Relaxed surfaces of CuPZr2Si2Se (P4/nmm)

Miller indices refer to the conventional cell with roughly a = 3.6 Å, c = 17.8 Å. A slab's termination, or an adsorbate's site, needn't be the most stable one. Unless it was free, the lattice is the bulk crystal's, which may come from another functional.

A (113) slab (10 Cu, 10 P, 10 Se, 20 Si and 20 Zr atoms), relaxed in r2SCAN+rVV10:
70
Lattice="5.0718 0 0 2.5359 19.5828 0 0 0 26.0143" pbc="T T F"
Se 2.536 6.711 7.588
Zr 5.072 5.853 7.773
P 5.072 19.565 7.814
Si 1.281 3.393 7.91
Si 3.791 3.393 7.91
Zr 5.072 0.843 8.298
Cu 3.822 17.669 8.402
Cu 6.322 17.669 8.402
Se 5.072 8.869 8.518
Zr 2.536 14.799 8.74
P 5.072 15.697 8.724
Si 3.799 12.281 8.795
Si 6.345 12.281 8.795
Zr 2.536 9.768 9.093
Zr 2.536 4.947 9.909
Si 1.259 2.445 10.203
Si 3.812 2.445 10.203
P 2.536 18.6 10.152
Se 5.072 5.913 10.345
Zr 5.072 19.509 10.55
Cu 3.822 16.63 10.69
Cu 6.321 16.63 10.69
Zr 5.072 13.795 10.836
Se 2.536 7.829 10.969
Si 3.797 11.284 11.078
Si 6.346 11.284 11.078
P 2.536 14.656 11.253
Zr 5.072 8.759 11.37
Zr 5.072 3.927 12.275
P 5.072 17.617 12.473
Si 1.272 1.439 12.585
Si 3.8 1.439 12.585
Se 2.536 4.887 12.627
Zr 2.536 18.516 12.855
Cu 3.813 15.642 13.007
Cu 6.33 15.642 13.007
Zr 2.536 12.768 13.159
Se 5.072 6.815 13.387
Si 3.808 10.263 13.43
Si 6.336 10.263 13.43
P 5.072 13.667 13.541
Zr 2.536 7.775 13.739
Zr 2.536 2.943 14.644
P 2.536 16.628 14.761
Si 1.261 0.418 14.936
Si 3.811 0.418 14.936
Se 5.072 3.872 15.046
Zr 5.072 17.49 15.179
Cu 3.822 14.655 15.324
Cu 6.321 14.655 15.324
Zr 5.072 11.775 15.464
Se 2.536 5.789 15.669
Si 1.277 9.256 15.812
Si 3.795 9.256 15.812
P 2.536 12.684 15.863
Zr 5.072 6.754 16.105
Zr 5.072 1.933 16.921
Si 3.799 19.003 17.219
Si 6.345 19.003 17.219
P 5.072 15.587 17.29
Zr 2.536 16.485 17.274
Se 2.536 2.832 17.496
Cu 3.822 13.615 17.612
Cu 6.322 13.615 17.612
Zr 2.536 10.859 17.716
Si 1.255 8.308 18.105
Si 3.817 8.308 18.105
Zr 2.536 5.849 18.241
P 5.072 11.719 18.2
Se 5.072 4.99 18.427

A (102) slab (8 Cu, 8 P, 8 Se, 16 Si and 16 Zr atoms), relaxed in r2SCAN+rVV10:
56
Lattice="3.5863 0 0 0 19.4179 0 0 0 27.8416" pbc="T T F"
Se 2.69 5.285 7.562
P 2.69 14.379 7.565
Si 2.69 10.515 8.022
Si 2.69 1.427 8.162
Cu 0.897 15.619 8.187
Zr 0.897 12.707 8.82
Zr 0.897 3.688 8.873
Zr 2.69 7.94 8.945
Zr 2.69 18.26 9.139
Si 0.897 10.005 9.621
Si 0.897 0.906 9.742
Cu 2.69 15.102 9.825
Se 0.897 6.37 10.182
P 0.897 16.677 10.276
P 2.69 12.905 10.818
Se 2.69 3.795 10.965
Si 2.69 9.34 11.37
Cu 0.897 14.432 11.426
Si 2.69 0.164 11.498
Zr 2.69 6.679 12.238
Zr 0.897 11.366 12.188
Zr 0.897 2.176 12.287
Zr 2.69 16.874 12.321
Si 0.897 8.697 13.028
Cu 2.69 13.771 13.083
Si 0.897 18.906 13.125
Se 0.897 5.048 13.499
P 0.897 15.288 13.635
P 2.69 11.626 14.206
Se 2.69 2.447 14.342
Si 2.69 8.008 14.716
Cu 0.897 13.142 14.758
Si 2.69 18.216 14.814
Zr 0.897 10.039 15.521
Zr 0.897 0.817 15.604
Zr 2.69 5.319 15.555
Zr 2.69 15.547 15.654
Si 0.897 7.332 16.344
Cu 2.69 12.482 16.415
Si 0.897 17.573 16.472
Se 0.897 3.7 16.877
P 0.897 14.008 17.023
P 2.69 10.236 17.566
Se 2.69 1.125 17.659
Cu 0.897 11.812 18.016
Si 2.69 6.589 18.1
Si 2.69 16.908 18.221
Zr 0.897 8.653 18.703
Zr 0.897 18.973 18.896
Zr 2.69 3.807 18.969
Zr 2.69 14.206 19.021
Si 0.897 6.068 19.68
Cu 2.69 11.294 19.654
Si 0.897 16.399 19.819
Se 0.897 2.211 20.279
P 0.897 12.535 20.277

A (215) slab (14 Cu, 14 P, 14 Se, 28 Si and 28 Zr atoms), relaxed in r2SCAN+rVV10:
98
Lattice="8.0192 0 0 0 19.7463 0 0 0 25.4178" pbc="T T F"
Se 6.839 13.868 7.361
Si 7.773 17.559 7.726
P 5.352 4.83 8.043
Zr 1.052 15.069 8.077
Cu 6.914 3.271 8.194
Si 6.157 8.536 8.21
Zr 0.535 0.397 8.446
Si 2.016 17.778 8.542
P 2.842 1.567 8.596
Zr 7.537 6.132 8.621
Se 3.602 14.616 8.709
Cu 1.301 3.326 8.759
Zr 6.914 11.105 8.808
Se 1.307 12.259 8.942
Si 0.408 8.802 9.029
Si 4.371 18.133 9.143
Cu 3.686 3.73 9.203
Zr 6.001 15.788 9.259
P 1.992 5.477 9.372
Si 2.794 9.087 9.67
Zr 5.141 1.046 9.804
Zr 4.44 6.739 9.842
Si 6.818 18.442 9.833
P 7.611 2.212 10.024
Cu 5.94 4.105 10.264
Si 5.228 9.415 10.315
Zr 3.579 11.724 10.254
Se 5.989 12.986 10.487
Se 0.35 15.179 10.539
Si 1.2 18.753 10.662
Zr 2.822 16.405 10.806
Cu 0.395 4.373 10.883
P 6.797 6.238 11.021
Si 7.616 9.746 11.129
Zr 2.028 1.687 11.201
Zr 1.222 7.39 11.315
Si 3.625 19.07 11.355
Cu 2.81 4.728 11.533
P 4.409 2.907 11.553
Zr 0.402 12.399 11.651
Si 2.019 10.053 11.84
Se 5.231 15.861 11.897
Se 2.81 13.658 11.993
Si 5.996 19.432 12.094
Zr 7.598 17.148 12.288
Cu 5.184 5.078 12.366
P 3.612 6.839 12.432
Zr 6.808 2.333 12.629
Si 4.404 10.392 12.573
Si 0.407 0.03 12.845
Zr 6.023 8.089 12.788
P 1.199 3.583 12.986
Cu 7.646 5.343 13.052
Zr 5.232 13.02 13.13
Si 6.834 10.735 13.324
Se 2.001 16.51 13.424
Se 7.6 14.306 13.521
Si 2.793 0.369 13.578
Zr 4.409 17.769 13.766
Cu 2.002 5.694 13.884
P 0.403 7.515 13.864
Zr 3.589 3.032 14.102
Si 1.187 11.098 14.063
Zr 2.783 8.734 14.216
Si 5.215 0.675 14.289
P 6.034 4.184 14.397
Cu 4.417 6.049 14.535
Zr 1.99 13.763 14.612
Si 3.611 11.415 14.756
Se 4.461 14.988 14.879
Se 6.842 17.182 14.931
Si 7.603 1.007 15.103
Cu 6.891 6.316 15.154
Zr 1.232 18.444 15.164
P 5.22 8.21 15.394
Zr 0.371 3.682 15.576
Zr 7.69 9.376 15.614
Si 6.013 11.726 15.585
Si 2.018 1.334 15.748
P 2.82 4.945 16.046
Cu 1.125 6.692 16.215
Zr 6.829 14.379 16.159
Si 0.44 12.034 16.275
Si 4.404 1.619 16.389
Se 3.505 17.908 16.476
Zr 5.917 19.063 16.609
Cu 3.511 7.095 16.659
Se 1.21 15.551 16.709
Zr 5.294 4.289 16.797
P 1.97 8.854 16.822
Si 2.796 12.39 16.876
Zr 4.276 10.024 16.971
Si 6.674 1.886 17.207
Cu 5.917 7.151 17.224
Zr 3.76 15.099 17.341
P 7.478 5.591 17.375
Si 5.058 12.608 17.692
Se 5.992 16.3 18.057

A (111) slab (10 Cu, 10 P, 10 Se, 20 Si and 20 Zr atoms), relaxed in r2SCAN+rVV10:
70
Lattice="5.0718 0 0 2.5359 18.2219 0 0 0 27.1126" pbc="T T F"
P 5.072 1.473 7.556
Zr 2.536 2.25 7.909
Si 3.801 13.171 7.964
Si 6.342 13.171 7.964
Se 2.536 7.542 8.083
Zr 5.072 6.751 8.476
Se 5.072 9.782 8.451
Cu 3.792 17.968 8.576
Cu 6.351 17.968 8.576
Zr 2.536 10.804 8.793
Si 1.265 4.389 9.191
Si 3.807 4.389 9.192
Zr 5.071 15.167 9.445
P 2.536 16.189 9.387
P 2.536 1.049 10.109
Zr 5.072 2.034 10.251
Si 3.806 12.796 10.34
Si 6.338 12.796 10.34
Zr 2.536 6.354 10.78
Se 5.072 7.402 10.955
Se 2.536 9.421 11.105
Cu 3.778 17.504 11.072
Cu 6.365 17.504 11.072
Zr 5.072 10.438 11.242
Si 1.267 4.028 11.736
Si 3.805 4.028 11.736
Zr 2.536 14.793 11.885
P 5.072 15.752 12.041
P 5.072 0.729 12.587
Zr 2.536 1.666 12.737
Si 3.804 12.43 12.862
Si 6.339 12.43 12.862
Zr 5.072 5.998 13.323
Se 2.536 7.01 13.439
Cu 3.804 17.163 13.556
Cu 6.339 17.163 13.556
Se 5.072 9.094 13.674
Zr 2.536 10.106 13.79
Si 1.268 3.674 14.25
Si 3.803 3.674 14.25
Zr 5.072 14.438 14.376
P 2.536 15.375 14.526
P 2.536 0.352 15.072
Zr 5.072 1.312 15.227
Si 3.803 12.076 15.376
Si 6.341 12.076 15.376
Zr 2.536 5.667 15.871
Se 5.072 6.684 16.007
Cu 3.779 16.823 16.04
Cu 6.365 16.823 16.04
Se 2.536 8.702 16.157
Zr 5.072 9.75 16.333
Si 1.27 3.309 16.773
Si 3.802 3.309 16.773
Zr 2.536 14.07 16.862
P 5.072 15.055 17.003
Zr 2.536 0.937 17.668
P 2.536 18.138 17.725
Si 3.801 11.715 17.92
Si 6.343 11.715 17.922
Zr 5.071 5.3 18.319
Cu 3.793 16.358 18.537
Cu 6.352 16.358 18.537
Zr 2.536 9.353 18.636
Se 2.536 6.322 18.661
Se 5.072 8.563 19.029
Si 1.265 2.933 19.149
Si 3.807 2.933 19.149
Zr 5.072 13.854 19.204
P 2.536 14.632 19.556

A (112) slab (10 Cu, 10 P, 10 Se, 20 Si and 20 Zr atoms), relaxed in r2SCAN+rVV10 with the first 24 atoms held:
70
Lattice="5.0718 0 0 0 18.7438 0 0 0 26.677" pbc="T T F"
Si 1.268 3.169 11.218
Si 3.804 3.169 11.218
Se 2.536 8.713 11.459
P 0 18.562 11.593
Zr 0 9.723 11.743
Zr 2.536 0.744 11.853
Cu 1.268 16.685 12.383
Cu 3.804 16.685 12.383
Zr 2.536 13.883 12.912
Zr 0 4.904 13.023
P 0 14.808 13.172
Se 2.536 5.914 13.306
Si 1.268 11.458 13.548
Si 3.804 11.458 13.548
Si 1.268 2.483 13.659
Si 3.804 2.483 13.659
Se 0 8.027 13.9
P 2.536 17.876 14.034
Zr 2.536 9.036 14.184
Zr 0 0.057 14.294
Cu 1.268 15.999 14.824
Cu 3.804 15.999 14.824
Zr 0 13.197 15.353
Zr 2.536 4.218 15.464
Cu 1.255 17.944 7.737
Cu 3.817 17.944 7.737
P 0 16.064 8.004
Se 2.536 7.165 8.15
Zr 2.536 15.214 8.25
Zr 0 6.318 8.421
Si 1.269 12.783 8.664
Si 3.803 12.783 8.664
Si 1.277 3.882 8.811
Si 3.795 3.882 8.811
Se 0 9.41 8.873
P 2.536 0.61 8.957
Zr 2.536 10.339 9.327
Zr 0 1.433 9.475
Cu 1.273 17.345 10.025
Cu 3.799 17.345 10.025
Zr 0 14.578 10.5
Zr 2.536 5.641 10.623
P 2.536 15.461 10.76
Se 0 6.691 10.958
Si 1.274 12.137 11.071
Si 3.798 12.137 11.071
P 2.536 14.153 15.649
Se 0 5.234 15.772
Si 1.272 10.735 16.024
Si 3.799 10.735 16.024
Si 1.258 1.802 16.134
Si 3.814 1.802 16.134
Se 2.536 7.236 16.249
P 0 17.174 16.418
Zr 0 8.271 16.591
Zr 2.536 18.096 16.702
Cu 1.269 15.263 17.408
Cu 3.803 15.263 17.408
Zr 2.536 12.528 17.712
Zr 0 3.592 17.892
P 0 13.379 18.085
Se 2.536 4.531 18.344
Si 1.255 10.04 18.405
Si 3.817 10.04 18.405
Si 1.263 1.159 18.532
Si 3.809 1.159 18.532
Zr 2.536 7.595 18.792
P 2.536 16.597 18.939
Zr 0 17.415 18.896
Se 0 6.749 19.065

A (112) slab (10 Cu, 10 P, 10 Se, 20 Si and 20 Zr atoms), relaxed in r2SCAN+rVV10:
70
Lattice="5.0718 0 0 0 18.7438 0 0 0 27.2065" pbc="T T F"
Cu 1.095 17.973 7.897
Se 2.537 7.212 8.123
P 5.064 16.05 8.117
Zr 2.531 15.224 8.319
Zr 0 6.37 8.399
Si 1.283 12.778 8.671
Si 3.814 12.785 8.668
Si 1.277 3.946 8.819
Si 3.789 3.945 8.814
Se 0.007 9.408 8.798
P 2.532 0.571 9.015
Zr 2.545 10.341 9.271
Zr 5.061 1.496 9.509
Cu 3.893 17.439 9.717
Cu 1.383 17.364 10.12
Zr 0.026 14.567 10.522
Zr 2.533 5.712 10.628
P 2.566 15.471 10.814
Se 5.071 6.719 10.95
Si 1.286 12.101 11.061
Si 3.809 12.104 11.057
Si 1.25 3.265 11.212
Si 3.8 3.265 11.213
Se 2.541 8.672 11.368
P 5.054 18.576 11.553
Zr 0.006 9.649 11.651
Zr 2.516 0.795 11.83
Cu 1.259 16.69 12.439
Cu 3.812 16.721 12.374
Zr 2.548 13.827 12.944
Zr 5.066 4.978 13.093
P 0.008 14.776 13.187
Se 2.532 5.966 13.332
Si 1.273 11.395 13.524
Si 3.818 11.395 13.524
Si 1.263 2.545 13.683
Si 3.79 2.546 13.683
Se 0.004 7.974 13.874
P 2.528 17.909 14.02
Zr 2.542 8.963 14.114
Zr 5.059 0.113 14.263
Cu 1.277 15.994 14.768
Cu 3.795 15.963 14.833
Zr 0.02 13.146 15.377
Zr 2.53 4.292 15.555
P 2.553 14.108 15.653
Se 5.067 5.268 15.838
Si 1.286 10.675 15.994
Si 3.807 10.676 15.993
Si 1.25 1.84 16.145
Si 3.799 1.837 16.149
Se 2.537 7.222 16.257
P 5.042 17.213 16.393
Zr 0.003 8.228 16.579
Zr 2.509 18.118 16.684
Cu 1.153 15.32 17.086
Cu 3.715 15.246 17.49
Zr 2.547 12.444 17.698
Zr 5.063 3.599 17.935
P 0.004 13.369 18.191
Se 2.529 4.533 18.409
Si 1.259 9.995 18.387
Si 3.819 9.996 18.393
Si 1.253 1.163 18.536
Si 3.793 1.156 18.539
Zr 2.536 7.57 18.808
Zr 0.005 17.46 18.887
Se 5.071 6.728 19.084
P 2.543 16.634 19.09
Cu 1.441 14.711 19.309

A (103) slab (8 Cu, 8 P, 8 Se, 16 Si and 16 Zr atoms), relaxed in r2SCAN+rVV10:
56
Lattice="3.5863 0 0 0 21.0086 0 0 0 27.1103" pbc="T T F"
Si 2.69 3.632 7.55
Se 2.69 7.53 7.5
Zr 2.69 0.957 8.164
Cu 2.69 18.778 8.383
Zr 0.897 5.764 8.564
Si 2.69 12.659 8.776
P 0.897 20.141 8.795
P 2.69 16.504 8.875
Si 0.897 2.895 9.04
Zr 2.69 9.964 9.274
Cu 0.897 17.75 9.735
Zr 0.897 14.701 9.921
Se 0.897 8.211 10.246
Si 0.897 11.894 10.269
Se 2.69 5.538 10.65
Si 2.69 1.851 10.671
Zr 2.69 20.036 11.028
Cu 2.69 16.885 11.26
Zr 0.897 3.727 11.731
Si 2.69 10.936 11.886
P 2.69 14.57 11.938
Si 0.897 0.909 12.136
P 0.897 18.293 12.078
Zr 2.69 8.165 12.322
Cu 0.897 15.957 12.786
Zr 0.897 12.807 13.019
Se 0.897 6.345 13.314
Si 0.897 10.033 13.415
Si 2.69 20.964 13.695
Se 2.69 3.644 13.796
Zr 2.69 18.191 14.091
Cu 2.69 15.041 14.325
Zr 0.897 1.824 14.789
Si 2.69 9.08 14.975
P 2.69 12.705 15.032
P 0.897 16.428 15.172
Si 0.897 20.061 15.224
Zr 2.69 6.262 15.379
Cu 0.897 14.112 15.85
Zr 0.897 10.962 16.082
Si 0.897 8.138 16.439
Se 0.897 4.451 16.461
Si 2.69 19.104 16.841
Se 2.69 1.778 16.864
Zr 2.69 16.296 17.189
Cu 2.69 13.248 17.375
Zr 0.897 0.025 17.836
Si 2.69 7.094 18.07
P 0.897 14.493 18.235
P 2.69 10.856 18.315
Si 0.897 18.338 18.334
Zr 2.69 4.225 18.547
Cu 0.897 12.22 18.727
Zr 0.897 9.032 18.947
Se 0.897 2.458 19.611
Si 0.897 6.357 19.56

A (101) slab (6 Cu, 6 P, 6 Se, 12 Si and 12 Zr atoms), relaxed in r2SCAN+rVV10:
42
Lattice="3.5863 0 0 0 18.3975 0 0 0 25.4722" pbc="T T F"
Si 2.69 4.545 7.7
P 2.69 16.676 8.05
Zr 0.897 6.647 8.248
Se 0.897 9.478 8.211
Cu 0.897 17.955 8.519
Zr 2.69 2.053 9.056
Si 2.69 12.928 9.059
Si 0.897 4.177 9.355
Zr 0.897 15.125 9.513
Se 2.69 7.248 10.077
Zr 2.69 10.3 10.145
Cu 2.69 17.589 10.221
P 0.897 0.815 10.501
Si 0.897 12.517 10.655
Si 2.69 3.785 11.205
P 2.69 15.594 11.468
Zr 0.897 5.891 11.654
Se 0.897 9.062 11.897
Cu 0.897 17.216 11.902
Zr 2.69 1.31 12.457
Si 2.69 12.16 12.5
Si 0.897 3.442 12.972
Zr 0.897 14.291 13.015
Se 2.69 6.54 13.575
Cu 2.69 16.783 13.571
Zr 2.69 9.71 13.818
P 0.897 0.008 14.004
Si 0.897 11.816 14.267
Si 2.69 3.084 14.817
P 2.69 14.787 14.972
Zr 0.897 5.301 15.327
Cu 0.897 16.409 15.251
Se 0.897 8.354 15.395
Zr 2.69 0.476 15.959
Si 2.69 11.424 16.117
Si 0.897 2.673 16.413
Zr 0.897 13.548 16.417
Cu 2.69 16.044 16.953
Zr 2.69 8.954 17.224
Se 2.69 6.123 17.262
P 0.897 17.323 17.422
Si 0.897 11.057 17.772

A (214) slab (14 Cu, 14 P, 14 Se, 28 Si and 28 Zr atoms), relaxed in r2SCAN+rVV10:
98
Lattice="8.0192 0 0 3.2077 19.1511 0 0 0 25.5578" pbc="T T F"
Se 10.035 12.715 7.369
P 6.23 0.703 7.638
Si 1.334 7.326 7.835
Si 2.916 16.375 7.989
Cu 4.568 2.179 8.074
Zr 2.791 4.957 8.105
Zr 4.233 13.911 8.16
Cu 6.941 2.69 8.597
Zr 2.096 9.901 8.61
P 5.269 4.37 8.689
Si 3.608 7.559 8.661
Se 6.798 13.434 8.736
Se 4.508 11.038 8.846
Si 5.169 16.623 8.78
Zr 3.555 19.081 8.785
P 2.736 1.182 9.004
Cu 1.208 2.933 9.331
Zr 7.643 5.517 9.419
Si 5.984 7.85 9.352
Zr 9.206 14.547 9.373
Si 7.559 16.91 9.396
Si 8.424 8.124 9.998
Zr 6.776 10.43 10.12
Si 10.032 17.173 10.149
Zr 5.223 0.377 10.157
Cu 3.599 3.107 10.165
Se 9.193 11.653 10.429
P 1.983 4.918 10.459
Se 3.551 13.837 10.626
P 7.632 1.595 10.664
Si 2.805 8.391 10.838
Cu 6.006 3.385 10.856
Zr 4.424 6.032 10.863
Zr 6.02 15.078 10.939
Si 4.392 17.445 10.959
Si 5.224 8.642 11.587
Zr 3.614 10.995 11.56
Si 6.823 17.699 11.641
Zr 2.005 0.936 11.695
Cu 8.403 3.618 11.662
P 6.819 5.437 11.898
Se 6.02 12.233 11.984
Se 8.433 14.45 12.004
P 4.417 2.104 12.119
Si 7.608 8.93 12.338
Cu 2.805 3.906 12.43
Zr 1.202 6.63 12.354
Si 9.205 17.999 12.442
Zr 2.788 15.702 12.484
Cu 5.215 4.153 13.128
Si 2.022 9.211 13.116
Zr 8.438 11.508 13.074
Zr 6.817 1.429 13.204
Si 3.619 18.28 13.22
P 3.603 5.955 13.439
Se 2.794 12.76 13.554
Se 5.207 14.977 13.573
P 1.2 2.622 13.66
Cu 7.636 4.441 13.896
Zr 6.014 7.123 13.863
Si 4.404 9.511 13.917
Zr 7.612 16.215 13.998
Si 6.003 18.569 13.971
Si 6.835 9.765 14.599
Zr 5.207 12.132 14.619
Zr 3.595 2.027 14.695
Cu 2.013 4.674 14.702
Si 8.422 18.819 14.719
P 8.407 6.464 14.893
Se 7.675 13.373 14.932
P 6.037 3.141 15.099
Se 10.053 15.557 15.129
Cu 4.42 4.952 15.393
Zr 2.797 7.682 15.4
Si 9.214 10.037 15.409
Zr 4.451 16.78 15.438
Si 10.822 19.086 15.56
Zr 8.396 2.542 16.139
Si 2.035 0.209 16.206
Cu 6.811 5.126 16.227
Si 3.668 10.3 16.162
Zr 10.04 12.663 16.185
P 5.283 6.877 16.554
Se 6.719 16.172 16.712
Zr 7.672 8.129 16.773
Si 6.058 10.587 16.778
Se 4.429 13.776 16.822
Si 4.411 0.5 16.896
P 2.75 3.689 16.869
Zr 9.131 17.309 16.948
Cu 1.079 5.369 16.961
Zr 6.994 13.299 17.398
Zr 5.229 3.102 17.452
Cu 3.452 5.88 17.484
Si 8.311 10.835 17.569
Si 6.685 0.733 17.723
P 1.789 7.356 17.919
Se 9.211 14.495 18.189

A (214) slab (14 Cu, 14 P, 14 Se, 28 Si and 28 Zr atoms), relaxed in r2SCAN+rVV10 with the first 39 atoms held:
98
Lattice="8.0192 0 0 3.2077 19.1511 0 0 0 25.9458" pbc="T T F"
Se 7.618 10.556 10.89
Se 10.024 12.893 10.91
P 6.014 0.513 11.056
Zr 2.807 4.959 11.178
Si 9.222 7.265 11.209
Cu 4.411 2.283 11.278
Zr 4.411 14.15 11.315
Si 2.807 16.453 11.347
Cu 6.816 2.552 12.034
Si 3.609 7.534 11.965
Zr 2.005 9.837 11.997
Si 5.212 16.721 12.103
Zr 3.609 19.028 12.134
P 5.212 4.322 12.255
Se 4.411 11.094 12.401
Se 6.816 13.43 12.422
P 2.807 1.051 12.567
Zr 7.618 5.496 12.689
Si 6.014 7.802 12.72
Cu 1.203 2.821 12.789
Zr 9.222 14.687 12.826
Si 7.618 16.99 12.858
Cu 3.609 3.089 13.545
Si 8.42 8.071 13.476
Zr 6.816 10.374 13.508
Zr 5.212 0.414 13.645
Si 10.024 17.259 13.614
P 2.005 4.859 13.766
Se 9.222 11.631 13.912
Se 3.609 13.967 13.933
P 7.618 1.588 14.079
Zr 4.411 6.033 14.2
Si 2.807 8.34 14.231
Cu 6.014 3.358 14.3
Zr 6.014 15.224 14.337
Si 4.411 17.527 14.369
Si 5.212 8.608 14.987
Zr 3.609 10.911 15.019
Cu 8.42 3.627 15.056
Cu 0.52 1.075 7.725
P 6.964 2.641 7.718
Se 8.474 11.751 7.737
Si 6.973 15.325 7.654
Zr 5.364 17.497 7.777
P 7.649 18.591 8.029
Si 7.755 6.345 8.194
Cu 2.89 1.167 8.302
Si 9.259 15.306 8.343
Zr 1.123 3.907 8.383
Zr 2.684 12.916 8.478
Cu 5.274 1.537 8.823
Si 2.012 6.54 9.015
Zr 8.525 8.847 9.026
Si 3.602 15.642 8.978
P 3.593 3.22 9.123
Se 5.194 12.379 9.208
Zr 9.977 17.972 9.182
Se 2.909 9.985 9.269
P 4.404 19.095 9.539
Zr 6.04 4.425 9.665
Si 4.395 6.775 9.706
Zr 7.598 13.529 9.757
Si 6.032 15.894 9.837
Cu 7.573 1.779 9.861
Si 6.826 7.038 10.365
Cu 2.006 2.016 10.539
Zr 5.186 9.34 10.522
Si 8.428 16.152 10.585
Zr 6.834 18.5 10.646
P 8.398 3.838 10.786
Zr 2.004 0.987 15.22
Si 6.805 17.782 15.157
P 6.821 5.426 15.343
Se 6.058 12.227 15.326
Se 8.448 14.471 15.456
P 4.416 2.181 15.726
Zr 1.272 6.547 15.669
Si 7.625 8.892 15.821
Zr 2.829 15.72 15.788
Si 9.226 18.003 16.005
Cu 2.72 3.859 16.052
Zr 6.88 1.504 16.478
Cu 5.118 4.24 16.532
Si 2.041 9.127 16.518
Zr 8.432 11.502 16.537
Si 3.612 18.28 16.6
P 3.581 5.972 16.82
Zr 5.905 7.09 17.098
Se 5.095 15.02 17.057
P 1.036 2.74 17.186
Cu 7.491 4.324 17.192
Si 4.408 9.431 17.187
Se 2.814 12.611 17.175
Zr 7.471 16.139 17.262
Si 5.985 18.446 17.323
Zr 5.361 12.138 17.778
Si 6.694 9.638 17.979
Se 7.582 13.351 18.542
